Relaxed point defects in Tl3VO4 (P63)

Each is one defect in a periodic cell, named by the atoms that it adds and removes. Nearby atoms may have rearranged, and its site needn't be the most stable one. Unless it was free, the lattice is the bulk crystal's, which may come from another functional.

One O vacancy (O23Tl18V6, charge +2), loosely relaxed in r2SCAN+rVV10:
47
Lattice="8.2085 0 -5.3081 -4.1043 7.1088 -5.3081 4.1043 7.1088 5.3081" pbc="T T T"
Tl 5.883 9.149 -8.31
Tl 1.7 7.693 -8.154
Tl 4.688 4.691 -8.048
O 5.097 3.551 -5.851
Tl 7.286 2.063 -5.769
Tl 6.376 6.932 -5.758
O 0.783 7.994 -5.815
O 6.53 9.862 -5.826
Tl 3.423 9.618 -5.555
Tl 6.386 12.387 -5.517
Tl 2.27 5.276 -5.343
Tl -1.573 6.486 -5.313
V 0.143 9.512 -5.329
V 8.162 9.622 -5.304
V 8.255 4.757 -4.017
O 4.134 2.295 -3.566
O 8.163 9.534 -3.553
O 0.087 9.554 -3.576
O 7.305 3.457 -3.47
O 7.611 6.222 -3.439
O 3.648 13.385 -3.288
O 3.076 10.64 -3.232
O 5.745 11.531 -3.171
O -1.095 3.614 -2.958
O 1.567 4.375 -2.982
Tl 5.023 4.6 -3.045
O -0.425 6.298 -2.965
Tl 9.729 7.628 -3.019
Tl 1.864 1.721 -2.764
Tl 1.723 7.879 -2.768
Tl 5.832 8.949 -2.823
Tl 0.76 11.849 -2.841
V 4.137 11.864 -2.662
V 0.022 4.762 -2.397
O 4.087 11.9 -0.899
O 2.651 2.686 -0.593
O 0.032 4.77 -0.551
O 8.761 7.883 -0.584
O 0.513 8.108 -0.585
O 5.279 3.687 -0.543
Tl 2.841 5.307 -0.493
O 6.523 9.62 -0.479
O 0.942 10.947 -0.462
Tl 6.643 6.47 -0.271
V 8.16 9.399 -0.012
Tl 3.414 9.671 -0.012
O 1.653 4.583 1.824

One O vacancy (O23Tl18V6, charge +1, atomic moments summing to 0.4 μB), loosely relaxed in r2SCAN+rVV10:
47
Lattice="8.2085 0 -5.3081 -4.1043 7.1088 -5.3081 4.1043 7.1088 5.3081" pbc="T T T"
Tl 5.872 9.15 -8.327
Tl 4.655 4.684 -8.059
Tl 1.706 7.736 -8.043
O 6.621 9.899 -5.94
Tl 7.3 2.031 -5.774
O 5.182 3.535 -5.838
Tl 6.362 6.944 -5.776
O 0.559 7.906 -5.827
Tl 3.59 9.939 -5.575
Tl 6.058 12.393 -5.57
Tl 2.301 5.321 -5.318
Tl -1.593 6.46 -5.306
V 0.089 9.48 -5.337
V 8.253 4.752 -4.044
O 4.126 2.296 -3.58
O 0.094 9.559 -3.585
O 8.157 9.551 -3.582
O 7.307 3.449 -3.496
O 7.601 6.225 -3.494
O 3.025 10.668 -3.127
O 5.711 11.537 -3.138
O 3.619 13.422 -3.132
O -1.076 3.606 -2.983
O 1.586 4.387 -2.98
Tl 5.033 4.596 -3.044
O -0.419 6.296 -2.965
Tl 9.708 7.628 -3.03
Tl 1.878 1.667 -2.776
Tl 1.76 7.927 -2.783
Tl 0.711 11.851 -2.753
Tl 5.874 8.935 -2.746
V 4.121 11.874 -2.583
V 0.032 4.758 -2.41
O 4.127 11.877 -0.82
O 5.252 3.575 -0.658
O 8.665 7.922 -0.661
O 0.032 4.75 -0.569
O 0.507 8.051 -0.561
O 2.593 2.717 -0.55
Tl 2.863 5.324 -0.5
O 6.574 9.844 -0.516
O 1.116 10.815 -0.502
Tl 6.805 6.182 -0.258
V 8.166 9.44 -0.025
V -0.002 9.604 -0.028
Tl 3.456 9.627 -0.009
O 1.651 4.59 1.799

One V vacancy (O24Tl18V5, charge -5), loosely relaxed in r2SCAN+rVV10:
47
Lattice="8.2085 0 -5.3081 -4.1043 7.1088 -5.3081 4.1043 7.1088 5.3081" pbc="T T T"
Tl 5.631 9.677 -8.456
Tl 1.956 7.842 -8.151
Tl 4.574 4.668 -8.146
O 6.549 9.927 -5.995
O 5.132 3.478 -5.932
O 0.662 7.973 -5.917
Tl 6.507 6.613 -5.718
Tl 7.448 2.357 -5.649
Tl 3.699 9.702 -5.642
Tl 6.201 12.596 -5.571
Tl 2.326 5.162 -5.415
Tl -1.52 6.547 -5.442
V 8.114 9.587 -5.403
O 4.066 2.175 -3.657
O 0.152 9.545 -3.651
O 8.031 9.581 -3.67
O 7.139 6.669 -3.486
O 7.013 2.871 -3.409
O 1.46 4.073 -3.353
O -0.172 6.316 -3.363
O -1.299 3.77 -3.336
O 5.708 11.605 -3.157
Tl 5.523 4.564 -3.123
Tl 9.352 7.115 -3.149
O 3.087 10.565 -3.135
O 3.494 13.349 -3.124
Tl 1.787 7.922 -2.863
Tl 5.795 8.579 -2.854
Tl 1.853 1.605 -2.836
V -0.004 4.727 -2.761
V 4.104 11.833 -2.62
O 0 4.744 -1.024
O 4.11 11.83 -0.831
O 2.647 2.699 -0.66
O 8.223 4.764 -0.704
O 8.681 7.812 -0.652
O 0.455 8.048 -0.665
O 5.308 3.649 -0.607
O 6.57 9.693 -0.61
O 1.025 10.799 -0.568
Tl 2.485 5.295 -0.436
Tl 6.549 6.201 -0.266
V 4.25 2.417 -0.079
V 8.166 9.34 -0.083
Tl 3.303 9.6 -0.099
O 2.239 4.7 1.793
Tl 4.556 4.89 2.464

One V vacancy (O24Tl18V5, charge -4, atomic moments summing to 0.8 μB), loosely relaxed in r2SCAN+rVV10:
47
Lattice="8.2085 0 -5.3081 -4.1043 7.1088 -5.3081 4.1043 7.1088 5.3081" pbc="T T T"
Tl 1.896 7.849 -8.156
Tl 3.614 9.89 -6.015
O 6.636 9.928 -5.997
O 5.134 3.545 -5.864
Tl 6.45 6.642 -5.93
O 0.687 8.115 -5.94
Tl 7.452 2.487 -5.472
Tl 2.403 5.172 -5.464
Tl -1.457 6.59 -5.455
Tl 6.304 12.55 -5.402
O 4.038 2.078 -3.73
O 8.069 9.403 -3.656
O 6.806 6.476 -3.608
O 0.126 9.589 -3.624
O -0.204 6.305 -3.378
O -1.16 3.658 -3.271
O 1.587 4.164 -3.313
O 6.921 2.972 -3.185
O 5.651 11.51 -3.229
O 3.463 13.302 -3.15
Tl 5.232 4.567 -3.117
Tl -2.405 9.576 -3.136
O 3.026 10.54 -3.056
Tl 5.737 8.699 -2.954
Tl 8.857 6.314 -2.877
Tl 1.813 7.941 -2.925
Tl 8.782 11.634 -2.906
Tl 1.86 1.692 -2.775
V 0.071 4.733 -2.748
Tl 0.555 11.961 -2.703
V 4.076 11.798 -2.618
O 0.055 4.8 -1.009
O 8.285 5.005 -0.933
O 8.771 7.867 -0.777
O 4.148 11.845 -0.837
O 0.462 7.976 -0.736
O 6.589 9.706 -0.685
O 2.679 2.836 -0.638
O 5.312 3.818 -0.506
O 1.116 10.716 -0.458
Tl 2.514 5.456 -0.44
Tl 6.531 6.299 -0.168
V 8.178 9.334 -0.152
V 4.271 2.541 -0.056
V -0.033 9.491 -0.071
Tl 3.387 9.587 -0.106
O 2.235 4.736 1.833

One Tl vacancy (O24Tl17V6, charge -1), loosely relaxed in r2SCAN+rVV10:
47
Lattice="8.2085 0 -5.3081 -4.1043 7.1088 -5.3081 4.1043 7.1088 5.3081" pbc="T T T"
Tl 4.78 4.63 -8.18
Tl 1.646 7.756 -8.179
O 5.262 3.528 -5.963
O 0.439 7.904 -5.97
O 6.538 9.799 -5.736
Tl 6.563 6.498 -5.608
Tl 3.502 9.554 -5.601
Tl 7.67 2.433 -5.467
Tl 2.28 5.298 -5.55
Tl -1.678 6.509 -5.481
Tl 6.413 12.366 -5.54
V 8.154 9.461 -5.366
O 4.127 2.36 -3.673
O 0.016 9.518 -3.722
O 8.256 9.461 -3.602
O 7.165 3.571 -3.365
O 1.572 4.324 -3.348
O -0.487 6.238 -3.313
O 3.005 10.674 -3.327
O 5.684 11.522 -3.254
O 7.625 6.34 -3.233
Tl 1.827 1.763 -2.913
Tl 4.824 4.641 -2.919
Tl 9.889 7.733 -2.879
Tl 1.538 7.803 -2.905
Tl 5.909 8.911 -2.922
Tl 0.589 11.727 -2.906
V -0.001 4.689 -2.77
V 8.227 4.797 -2.772
V 4.083 11.869 -2.749
O 0.017 4.714 -1.016
O 8.225 4.736 -1.004
O 4.05 11.864 -0.988
O 2.519 2.77 -0.732
O 5.234 3.525 -0.719
O 6.659 9.848 -0.667
O 1.018 10.676 -0.65
O 0.438 7.904 -0.617
O 8.698 7.897 -0.649
Tl 2.352 5.318 -0.316
Tl 6.572 6.435 -0.256
Tl 3.368 9.574 -0.271
V 4.089 2.375 -0.137
V 8.24 9.464 -0.123
O 1.61 4.647 1.965
O 7.727 6.319 2.007
O 2.985 10.612 1.997

One interstitial O atom (O25Tl18V6, charge -2), loosely relaxed in r2SCAN+rVV10:
49
Lattice="8.2085 0 -5.3081 -4.1043 7.1088 -5.3081 4.1043 7.1088 5.3081" pbc="T T T"
O 4.103 7.109 -9.482
Tl 4.646 4.867 -8.126
Tl 1.88 7.762 -8.137
Tl 5.781 8.665 -8.122
O 5.186 3.701 -5.682
O 0.602 7.886 -5.707
O 6.516 9.746 -5.688
Tl 7.677 2.126 -5.591
Tl 2.271 5.316 -5.565
Tl -1.952 6.52 -5.61
Tl 3.468 9.592 -5.565
Tl 6.653 12.684 -5.607
Tl 6.576 6.421 -5.548
V 4.153 2.415 -5.332
V 0.006 9.423 -5.343
V 8.148 9.498 -5.336
O 4.074 2.343 -3.581
O -0.03 9.513 -3.592
O 8.25 9.473 -3.584
O 1.533 4.448 -3.362
O 7.708 6.218 -3.351
O 3.078 10.651 -3.357
O 7.218 3.399 -3.337
O -0.67 6.274 -3.332
O 5.756 11.672 -3.348
Tl 1.782 1.772 -2.965
Tl 9.89 7.775 -2.954
Tl 0.643 11.778 -2.965
Tl 4.894 4.574 -2.905
Tl 1.521 7.707 -2.913
Tl 5.913 9.051 -2.909
V -0.08 4.729 -2.823
V 8.269 4.674 -2.824
V 4.127 11.915 -2.828
O 8.223 4.714 -1.079
O -0.028 4.75 -1.079
O 4.116 11.858 -1.081
O 2.508 2.565 -0.664
O 5.201 3.527 -0.6
O 0.448 7.958 -0.62
O 8.855 8.01 -0.645
O 6.668 9.855 -0.61
O 0.951 10.771 -0.644
Tl 2.298 5.18 -0.369
Tl 6.691 6.523 -0.374
Tl 3.316 9.639 -0.363
O 1.641 4.408 1.903
O 7.642 6.307 1.919
O 2.997 10.601 1.91

One interstitial O atom (O25Tl18V6, charge -1, atomic moments summing to 0.9 μB), loosely relaxed in r2SCAN+rVV10:
49
Lattice="8.2085 0 -5.3081 -4.1043 7.1088 -5.3081 4.1043 7.1088 5.3081" pbc="T T T"
O 4.03 7.127 -9.605
Tl 1.792 7.777 -8.16
Tl 4.696 4.742 -8.143
Tl 5.87 8.783 -8.141
O 5.194 3.639 -5.786
O 0.53 7.896 -5.838
O 6.553 9.769 -5.772
Tl 7.602 2.296 -5.615
Tl 2.308 5.328 -5.552
Tl -1.809 6.489 -5.566
Tl 6.526 12.534 -5.62
Tl 6.546 6.448 -5.542
Tl 3.458 9.553 -5.539
O 4.092 2.331 -3.608
O 0.006 9.512 -3.631
O 8.255 9.451 -3.61
O 7.15 3.428 -3.343
O 1.558 4.448 -3.333
O 7.696 6.221 -3.335
O -0.585 6.316 -3.337
O 3.074 10.668 -3.331
O 5.759 11.603 -3.315
Tl 1.783 1.798 -2.94
Tl 4.836 4.603 -2.915
Tl 1.597 7.741 -2.916
Tl 9.87 7.727 -2.942
Tl 5.915 8.986 -2.909
Tl 0.68 11.774 -2.948
V 8.213 4.669 -2.798
V -0.044 4.772 -2.797
V 4.15 11.898 -2.786
O -0.016 4.792 -1.05
O 8.17 4.693 -1.049
O 4.123 11.863 -1.035
O 2.5 2.637 -0.651
O 0.473 7.955 -0.658
O 8.793 7.969 -0.661
O 5.196 3.537 -0.648
O 6.652 9.838 -0.623
O 0.998 10.748 -0.642
Tl 2.294 5.238 -0.293
Tl 6.641 6.484 -0.304
Tl 3.368 9.627 -0.298
V 4.103 2.339 -0.078
V -0.03 9.487 -0.057
V 8.237 9.49 -0.056
O 1.603 4.364 1.978
O 7.722 6.324 1.982
O 2.988 10.656 1.971

One interstitial V atom (O24Tl18V7, charge +5), relaxed in r2SCAN+rVV10:
49
Lattice="8.2085 0 -5.3081 -4.1043 7.1088 -5.3081 4.1043 7.1088 5.3081" pbc="T T T"
Tl 4.671 4.72 -8.127
O 0.206 7.986 -6.168
Tl 3.244 9.662 -6.217
O 6.727 10.087 -6.04
O 5.265 3.597 -5.934
Tl -1.698 6.248 -5.611
Tl 6.437 12.559 -5.553
V 4.109 2.477 -5.377
Tl 7.588 2.606 -5.401
Tl 2.2 5.328 -5.373
Tl 6.44 6.52 -5.435
V 3.965 8.138 -3.938
O 0.139 9.428 -3.712
O 8.224 9.444 -3.711
O 4.026 2.601 -3.633
O -0.287 6.386 -3.465
O -1.187 3.717 -3.382
O 3.767 9.696 -3.388
O 9.711 4.505 -3.277
O 3.457 12.833 -3.32
O 7.014 3.692 -3.154
O 7.687 6.482 -3.237
O 5.888 11.604 -3.207
O 1.527 4.328 -3.137
Tl 5.525 0.551 -3.021
Tl -2.23 8.959 -2.941
Tl 4.646 4.78 -2.825
Tl 1.429 7.748 -2.815
Tl 0.388 11.801 -2.82
Tl 1.818 1.829 -2.703
V -0.061 4.821 -2.742
V 8.169 4.912 -2.69
Tl 10.054 7.94 -2.693
Tl 6.418 8.608 -2.669
V 4.298 11.496 -2.746
O -0.255 4.977 -0.982
O 4.222 11.587 -1.038
O 8.173 4.795 -0.935
O 0.213 7.878 -0.876
O 5.281 3.558 -0.778
O 6.66 9.944 -0.803
O 1.266 10.459 -0.781
O 2.528 2.959 -0.543
O 8.623 7.987 -0.528
V 4.085 2.409 -0.17
Tl 2.163 5.498 -0.186
V 0.008 9.485 -0.194
Tl 6.485 6.456 -0.074
Tl 3.527 9.388 -0.001

One interstitial Tl atom (O24Tl19V6, charge +3), loosely relaxed in r2SCAN+rVV10:
49
Lattice="8.2085 0 -5.3081 -4.1043 7.1088 -5.3081 4.1043 7.1088 5.3081" pbc="T T T"
Tl 4.096 7.119 -8.326
O 5.208 3.508 -6.066
O 0.405 7.94 -6.068
O 6.674 9.888 -6.067
Tl 7.577 2.506 -5.556
Tl -1.63 6.389 -5.556
Tl 3.407 9.592 -5.551
Tl 6.35 12.434 -5.571
Tl 2.301 5.261 -5.547
Tl 6.607 6.476 -5.543
O 4.146 2.321 -3.678
O -0.057 9.472 -3.68
O 8.246 9.541 -3.686
O 1.513 4.351 -3.374
O 7.788 6.26 -3.366
O 3.015 10.704 -3.365
O 7.043 3.539 -3.306
O -0.476 6.347 -3.291
O 5.738 11.453 -3.306
Tl 1.74 1.782 -2.919
Tl 4.727 4.695 -2.918
Tl 9.908 7.724 -2.925
Tl 1.702 7.78 -2.935
Tl 5.902 8.845 -2.944
Tl 0.712 11.82 -2.925
Tl 5.45 0.688 -2.83
V 8.186 4.7 -2.794
V -0.032 4.778 -2.787
Tl -2.116 9.16 -2.839
Tl 8.981 11.486 -2.835
V 4.159 11.84 -2.792
O 8.191 4.73 -1.045
O -0.013 4.754 -1.036
O 4.123 11.845 -1.042
O 2.492 2.788 -0.7
O 5.162 3.58 -0.656
O 8.652 7.882 -0.71
O 0.526 7.954 -0.65
O 1.176 10.663 -0.71
O 6.616 9.776 -0.643
Tl 2.286 5.375 -0.262
Tl 6.515 6.429 -0.271
Tl 3.513 9.539 -0.255
V 4.05 2.4 -0.153
V 8.202 9.42 -0.151
V 0.059 9.513 -0.16
O 1.575 4.255 1.952
O 7.839 6.336 1.96
O 2.885 10.729 1.961

One interstitial Tl atom (O24Tl19V6, charge +1), loosely relaxed in r2SCAN+rVV10:
49
Lattice="8.2085 0 -5.3081 -4.1043 7.1088 -5.3081 4.1043 7.1088 5.3081" pbc="T T T"
Tl 4.105 7.107 -9.713
O 5.137 3.572 -5.943
O 0.502 7.967 -5.936
O 6.649 9.777 -5.941
Tl 7.423 2.738 -5.684
Tl -1.362 6.393 -5.683
Tl 6.216 12.184 -5.693
Tl 6.512 6.54 -5.562
Tl 2.403 5.319 -5.549
Tl 3.409 9.498 -5.538
O 4.017 2.382 -3.642
O 8.249 9.401 -3.646
O 0.046 9.55 -3.635
O 7.022 3.57 -3.399
O -0.424 6.337 -3.396
O 5.722 11.411 -3.392
O -1.043 3.578 -3.263
O 1.643 4.422 -3.288
O 9.725 4.41 -3.262
O 7.658 6.315 -3.305
O 3.018 10.611 -3.292
O 3.663 13.346 -3.254
Tl 4.68 4.7 -2.887
Tl 1.727 7.809 -2.91
Tl 5.914 8.801 -2.902
Tl -2.199 9.056 -2.857
Tl 8.944 11.591 -2.862
Tl 5.591 0.717 -2.837
Tl 1.728 1.829 -2.837
V 8.103 4.745 -2.787
V 0.056 4.816 -2.78
Tl 9.862 7.68 -2.844
Tl 0.743 11.804 -2.839
V 4.17 11.772 -2.776
O 8.047 4.691 -1.028
O 0.017 4.895 -1.022
O 4.239 11.755 -1.016
O 5.198 3.601 -0.657
O 0.532 7.906 -0.676
O 6.572 9.801 -0.663
O 2.509 2.762 -0.603
O 8.648 7.908 -0.616
O 1.139 10.653 -0.611
Tl 2.326 5.386 -0.188
Tl 6.483 6.432 -0.165
Tl 3.501 9.509 -0.192
V 4.103 2.427 -0.084
V 0.052 9.438 -0.095
V 8.142 9.455 -0.092

One interstitial Tl atom (O24Tl19V6, charge +2, atomic moments summing to 0.8 μB), relaxed in r2SCAN+rVV10:
49
Lattice="8.2085 0 -5.3081 -4.1043 7.1088 -5.3081 4.1043 7.1088 5.3081" pbc="T T T"
Tl 4.136 7.122 -9.676
Tl 4.82 4.506 -8.14
Tl 1.507 7.817 -8.134
Tl 6.018 9.034 -8.125
O 5.194 3.535 -5.993
O 0.445 7.944 -5.987
O 6.66 9.875 -5.992
Tl 7.454 2.675 -5.65
Tl -1.412 6.395 -5.672
Tl 6.252 12.265 -5.649
Tl 2.386 5.301 -5.532
Tl 6.528 6.53 -5.534
Tl 3.397 9.504 -5.534
O 4.077 2.379 -3.646
O 0.008 9.497 -3.63
O 8.224 9.469 -3.64
O 7.043 3.558 -3.386
O -0.453 6.328 -3.391
O 5.716 11.429 -3.395
O -1.111 3.58 -3.291
O 9.756 4.342 -3.299
O 1.586 4.397 -3.301
O 7.724 6.285 -3.315
O 3.004 10.664 -3.329
O 3.684 13.385 -3.268
Tl 1.758 1.815 -2.858
Tl 4.711 4.695 -2.874
Tl 9.867 7.725 -2.863
Tl 1.705 7.789 -2.886
Tl 5.909 8.821 -2.89
Tl 0.711 11.792 -2.86
V 8.155 4.718 -2.79
V 0.005 4.792 -2.788
V 4.16 11.803 -2.787
O 8.136 4.689 -1.022
O -0.032 4.824 -1.018
O 4.193 11.793 -1.019
O 6.611 9.784 -0.652
O 2.478 2.751 -0.596
O 5.162 3.581 -0.642
O 8.67 7.886 -0.61
O 0.514 7.955 -0.648
O 1.158 10.687 -0.597
Tl 2.291 5.366 -0.205
Tl 6.518 6.429 -0.186
Tl 3.496 9.516 -0.194
V 4.067 2.402 -0.084
V 8.183 9.439 -0.097
V 0.049 9.497 -0.092

O in place of one V atom (O25Tl18V5, charge +1), loosely relaxed in r2SCAN+rVV10:
48
Lattice="8.2085 0 -5.3081 -4.1043 7.1088 -5.3081 4.1043 7.1088 5.3081" pbc="T T T"
Tl 1.707 7.676 -8.173
Tl 5.838 8.968 -8.183
O 5.256 3.52 -5.985
O 0.476 8.029 -5.993
O 6.74 9.805 -5.992
Tl 6.422 6.389 -5.796
Tl 6.396 12.529 -5.837
Tl 7.605 2.462 -5.564
Tl 3.389 9.585 -5.64
Tl 2.388 5.25 -5.498
Tl -1.553 6.46 -5.543
O 4.202 2.258 -3.762
O 8.314 9.351 -3.643
O -0.07 9.468 -3.596
O 3.785 13.243 -3.379
O 1.648 4.384 -3.3
O -0.491 6.258 -3.267
O 2.945 10.595 -3.264
O 5.704 11.149 -3.331
O -1.003 3.495 -3.225
Tl 8.675 6.956 -3.001
O 6.56 7.122 -3.043
Tl 9.022 11.671 -3.026
O 7.09 3.41 -2.935
Tl 4.921 4.638 -2.922
Tl 1.667 7.796 -2.944
Tl 6.168 9.155 -2.888
Tl 1.905 1.803 -2.841
Tl 0.647 11.768 -2.816
O 8.102 4.372 -2.699
V 0.076 4.731 -2.706
V 4.108 11.707 -2.745
O 8.123 4.723 -1.267
O 0.061 4.763 -0.954
O 4.143 11.77 -1.01
O 8.765 7.839 -0.795
O 6.682 9.759 -0.744
O 2.484 2.803 -0.572
O 0.492 7.785 -0.618
O 1.249 10.512 -0.63
O 5.154 3.694 -0.492
Tl 2.495 5.584 -0.279
Tl 6.395 6.345 -0.219
V 8.298 9.381 -0.191
V 0.089 9.374 -0.122
Tl 3.533 9.447 -0.065
V 4.066 2.441 -0.046
O 2.274 6.123 2.136

O in place of one V atom (O25Tl18V5, charge -1), loosely relaxed in r2SCAN+rVV10:
48
Lattice="8.2085 0 -5.3081 -4.1043 7.1088 -5.3081 4.1043 7.1088 5.3081" pbc="T T T"
Tl 5.772 10.001 -8.286
Tl 1.765 7.674 -8.085
Tl 6.325 6.665 -6.052
O 5.236 3.375 -6.032
O 0.537 8.052 -5.926
O 6.624 9.799 -5.825
Tl 6.402 12.597 -5.703
Tl 7.56 2.488 -5.599
Tl 2.39 5.099 -5.532
Tl 3.443 9.35 -5.501
Tl -1.489 6.508 -5.437
O 4.238 2.045 -3.843
O 6.624 6.802 -3.655
O 8.251 9.235 -3.59
O 0.075 9.593 -3.589
O 3.067 10.764 -3.415
O -0.28 6.238 -3.328
O 5.751 11.707 -3.272
O -0.982 3.507 -3.192
O 1.71 4.263 -3.239
Tl 8.614 6.738 -3.215
Tl 4.938 4.578 -3.078
O 3.616 13.464 -3.105
Tl 8.918 11.564 -2.975
Tl 1.655 7.827 -2.883
Tl 5.657 8.892 -2.896
Tl 1.982 1.704 -2.847
O 7.073 3.207 -2.785
V 0.146 4.696 -2.687
Tl 0.807 11.819 -2.681
V 4.157 11.886 -2.705
O 7.668 4.476 -2.408
O 8.16 4.469 -1.007
O 8.674 7.657 -0.956
O 0.098 4.778 -0.941
O 4.122 11.744 -0.94
O 0.435 7.827 -0.673
O 6.666 9.665 -0.651
O 5.182 3.737 -0.568
O 2.538 2.832 -0.52
O 1.13 10.569 -0.505
Tl 2.557 5.543 -0.383
V 8.269 9.209 -0.271
Tl 6.478 6.151 -0.149
Tl 3.448 9.493 -0.065
V 4.143 2.495 -0.029
V -0.006 9.366 -0.018
O 2.185 5.751 2.079

O in place of one V atom (O25Tl18V5, charge -3), relaxed in r2SCAN+rVV10:
48
Lattice="8.2085 0 -5.3081 -4.1043 7.1088 -5.3081 4.1043 7.1088 5.3081" pbc="T T T"
Tl 4.817 4.645 -8.22
Tl 1.825 7.851 -8.156
Tl 5.925 8.649 -8.133
O 5.302 3.547 -5.97
O 0.614 7.993 -5.972
O 6.564 9.858 -5.974
Tl 2.284 5.253 -5.733
Tl -1.506 6.39 -5.708
Tl 3.555 9.755 -5.557
Tl 6.337 12.487 -5.553
Tl 7.751 2.5 -5.496
Tl 6.465 6.406 -5.428
O 4.125 11.942 -5.042
O 4.215 2.376 -3.662
O 9.378 3.766 -3.733
O -0.048 9.452 -3.662
O 8.188 9.518 -3.701
O -0.316 6.364 -3.416
O 1.643 4.379 -3.307
O 7.101 3.508 -3.23
O 6.994 6.764 -3.093
O 2.972 10.638 -3.112
O 5.877 12.014 -3.102
Tl 1.848 1.795 -3.034
Tl 9.226 7.17 -3.039
Tl 0.768 11.765 -2.962
V 4.122 11.998 -3.042
Tl 5.006 4.806 -2.889
Tl 1.715 7.824 -2.918
Tl 5.832 8.863 -2.901
O 8.361 4.071 -2.752
V 0.056 4.795 -2.835
O -0.015 4.801 -1.077
O 4.169 11.851 -1.108
O 2.549 2.68 -0.725
O 0.408 7.946 -0.696
O 6.73 9.764 -0.651
O 1.052 10.701 -0.691
O 8.812 7.879 -0.606
O 5.183 3.662 -0.547
Tl 6.628 6.432 -0.416
Tl 3.444 9.687 -0.447
Tl 2.252 5.234 -0.217
V 4.123 2.391 -0.109
V 8.326 9.449 -0.101
V -0.045 9.507 -0.133
O 3.034 10.774 1.859
O 7.506 6.441 2.284

O in place of one V atom (O25Tl18V5, charge -5), loosely relaxed in r2SCAN+rVV10:
48
Lattice="8.2085 0 -5.3081 -4.1043 7.1088 -5.3081 4.1043 7.1088 5.3081" pbc="T T T"
Tl 5.63 9.671 -8.443
Tl 4.648 4.709 -8.223
Tl 1.802 7.789 -8.21
O 5.157 3.483 -5.98
O 0.699 8.021 -6.001
O 6.465 9.875 -5.982
Tl 6.286 12.48 -5.788
Tl 7.496 2.446 -5.7
Tl 6.52 6.552 -5.726
Tl 2.265 5.206 -5.62
Tl -1.454 6.449 -5.629
Tl 3.604 9.593 -5.56
V 8.075 9.588 -5.447
O 4.206 11.803 -4.96
O 4.095 2.237 -3.687
O 0.155 9.485 -3.677
O 8.059 9.6 -3.718
O 7.102 6.684 -3.466
O 6.849 3.224 -3.394
O 1.554 4.123 -3.375
O -0.179 6.3 -3.412
O -1.201 3.702 -3.347
Tl 9.324 7.221 -3.198
Tl 5.163 4.822 -3.057
V 4.204 11.884 -2.967
O 3.547 13.49 -3.022
Tl 1.853 1.647 -2.907
Tl 1.794 7.855 -2.87
Tl 5.806 8.644 -2.874
O 3.148 10.498 -2.942
O 5.93 11.755 -2.947
Tl 0.616 11.931 -2.945
V 0.057 4.719 -2.804
O 7.673 3.783 -2.287
O 0.056 4.738 -1.04
O 4.164 11.893 -0.97
O 2.612 2.701 -0.658
O 8.731 7.812 -0.661
O 0.421 8.048 -0.693
O 5.214 3.728 -0.575
O 6.593 9.652 -0.62
O 0.921 10.839 -0.65
Tl 6.674 6.16 -0.358
Tl 3.404 9.735 -0.384
Tl 2.478 5.303 -0.309
V 4.223 2.421 -0.099
V 8.195 9.35 -0.116
O 2.31 4.697 1.972

O in place of one V atom (O25Tl18V5, charge +2, atomic moments summing to 0.9 μB), loosely relaxed in r2SCAN+rVV10:
48
Lattice="8.2085 0 -5.3081 -4.1043 7.1088 -5.3081 4.1043 7.1088 5.3081" pbc="T T T"
Tl 4.983 4.576 -8.33
Tl 1.669 7.695 -8.24
Tl 5.948 8.704 -8.079
O 5.294 3.554 -5.985
O 0.514 8.056 -5.982
O 6.755 9.753 -5.916
Tl 7.631 2.384 -5.755
Tl 6.471 12.454 -5.78
Tl 2.359 5.293 -5.591
Tl 6.455 6.265 -5.627
Tl -1.539 6.483 -5.572
Tl 3.256 9.596 -5.611
O 4.177 2.362 -3.732
O 8.393 9.325 -3.614
O -0.111 9.458 -3.597
O 5.672 11.114 -3.399
O 3.8 13.22 -3.427
O 1.689 4.441 -3.336
O -0.502 6.268 -3.265
O 2.907 10.581 -3.279
O -0.948 3.487 -3.218
O 6.987 3.482 -3.057
Tl 1.665 7.795 -2.952
Tl 1.891 1.821 -2.867
Tl 8.755 7.071 -2.861
O 6.605 7.17 -2.899
Tl 6.196 9.189 -2.944
O 8.095 4.189 -2.799
Tl 4.611 4.717 -2.801
Tl 0.636 11.748 -2.801
V 4.085 11.682 -2.774
V 0.114 4.753 -2.723
O 8.096 4.73 -1.505
O 0.117 4.751 -0.976
O 4.133 11.764 -1.045
O 6.711 9.797 -0.772
O 8.797 7.88 -0.68
O 2.482 2.781 -0.624
O 0.542 7.771 -0.631
O 1.255 10.51 -0.62
O 5.136 3.721 -0.469
Tl 2.435 5.63 -0.206
Tl 6.318 6.443 -0.164
V 8.308 9.452 -0.163
V 0.132 9.345 -0.099
Tl 3.551 9.447 -0.076
V 4.044 2.45 -0.048
O 2.269 6.081 2.174

O in place of one V atom (O25Tl18V5, charge -2, atomic moments summing to 0.8 μB), loosely relaxed in r2SCAN+rVV10:
48
Lattice="8.2085 0 -5.3081 -4.1043 7.1088 -5.3081 4.1043 7.1088 5.3081" pbc="T T T"
Tl 1.842 7.718 -8.178
O 5.168 3.49 -6.005
O 0.703 8.034 -5.913
O 6.51 9.883 -5.876
Tl 6.401 12.475 -5.831
Tl 6.367 6.547 -5.75
Tl 7.476 2.487 -5.577
Tl 3.562 9.45 -5.584
Tl 2.313 5.125 -5.504
Tl -1.462 6.537 -5.474
V 8.092 9.48 -5.326
O 4.241 2.218 -3.731
O 8.081 9.45 -3.598
O 0.199 9.612 -3.631
O 3.209 10.873 -3.624
O 1.606 4.212 -3.25
O -0.276 6.275 -3.3
O 6.719 6.694 -3.281
O -1.105 3.585 -3.207
Tl 8.919 6.762 -3.156
O 5.846 11.806 -3.164
Tl 4.92 4.773 -3.054
Tl -2.316 9.6 -3.068
O 3.711 13.556 -3.085
O 6.92 3.398 -3.046
Tl 1.978 1.683 -2.878
Tl 8.822 11.718 -2.949
Tl 1.66 7.829 -2.797
Tl 5.704 8.87 -2.84
Tl 0.757 11.953 -2.804
O 8.066 4.207 -2.725
V 0.076 4.71 -2.675
V 4.203 11.954 -2.742
O 8.098 4.541 -1.287
O 4.058 11.726 -0.98
O 0.057 4.751 -0.923
O 8.736 7.775 -0.76
O 2.615 2.71 -0.561
O 5.205 3.756 -0.645
O 0.34 7.918 -0.602
O 6.612 9.654 -0.565
O 1.017 10.671 -0.528
Tl 6.518 6.248 -0.374
Tl 2.545 5.363 -0.327
V 8.248 9.315 -0.162
V 4.248 2.468 -0.072
Tl 3.337 9.554 -0.059
O 2.394 4.933 2.059
